Relaxed crystal structures

Fe3GeH (Pm-3m), relaxed in r2SCAN:
{"group": "Pm-3m", "cell": {"a": 3.719}, "sites": [["Fe", "3c", 0, 0.5, 0.5], ["Ge", "1a", 0, 0, 0], ["H", "1b", 0.5, 0.5, 0.5]]}

Fe2CoGe (F-43m), relaxed in PBE:
{"group": "F-43m", "cell": {"a": 5.713}, "sites": [["Ge", "4a", 0, 0, 0], ["Fe", "4b", 0.5, 0.5, 0.5], ["Fe", "4c", 0.25, 0.25, 0.25], ["Co", "4d", 0.75, 0.75, 0.75]]}

Fe5GeB2 (I4/mcm), relaxed in r2SCAN:
{"group": "I4/mcm", "cell": {"a": 5.594, "c": 10.495}, "sites": [["Fe", "4c", 0, 0, 0], ["Fe", "16l", 0.1664, 0.6664, 0.1343], ["Ge", "4a", 0, 0, 0.25], ["B", "8h", 0.6179, 0.1179, 0]]}

Fe3Co4Ge (Im-3m), relaxed in r2SCAN:
{"group": "Im-3m", "cell": {"a": 5.699}, "sites": [["Ge", "2a", 0, 0, 0], ["Fe", "6b", 0, 0.5, 0.5], ["Co", "8c", 0.25, 0.25, 0.25]]}

Fe4Co3Ge (Im-3m), relaxed in r2SCAN:
{"group": "Im-3m", "cell": {"a": 5.742}, "sites": [["Ge", "2a", 0, 0, 0], ["Co", "6b", 0, 0.5, 0.5], ["Fe", "8c", 0.25, 0.25, 0.25]]}

Fe6GeSi (P4/mmm), relaxed in r2SCAN:
{"group": "P4/mmm", "cell": {"a": 3.963, "c": 5.609}, "sites": [["Si", "1a", 0, 0, 0], ["Ge", "1d", 0.5, 0.5, 0.5], ["Fe", "1c", 0.5, 0.5, 0], ["Fe", "1b", 0, 0, 0.5], ["Fe", "4i", 0, 0.5, 0.2446]]}

Fe3Co4Ge (P4/mmm), relaxed in r2SCAN:
{"group": "P4/mmm", "cell": {"a": 4.029, "c": 5.69}, "sites": [["Ge", "1a", 0, 0, 0], ["Fe", "1d", 0.5, 0.5, 0.5], ["Fe", "1c", 0.5, 0.5, 0], ["Fe", "1b", 0, 0, 0.5], ["Co", "4i", 0, 0.5, 0.2542]]}

Fe2MnGe (Fm-3m), relaxed in r2SCAN:
{"group": "Fm-3m", "cell": {"a": 5.791}, "sites": [["Ge", "4a", 0, 0, 0], ["Mn", "4b", 0.5, 0.5, 0.5], ["Fe", "8c", 0.25, 0.25, 0.25]]}
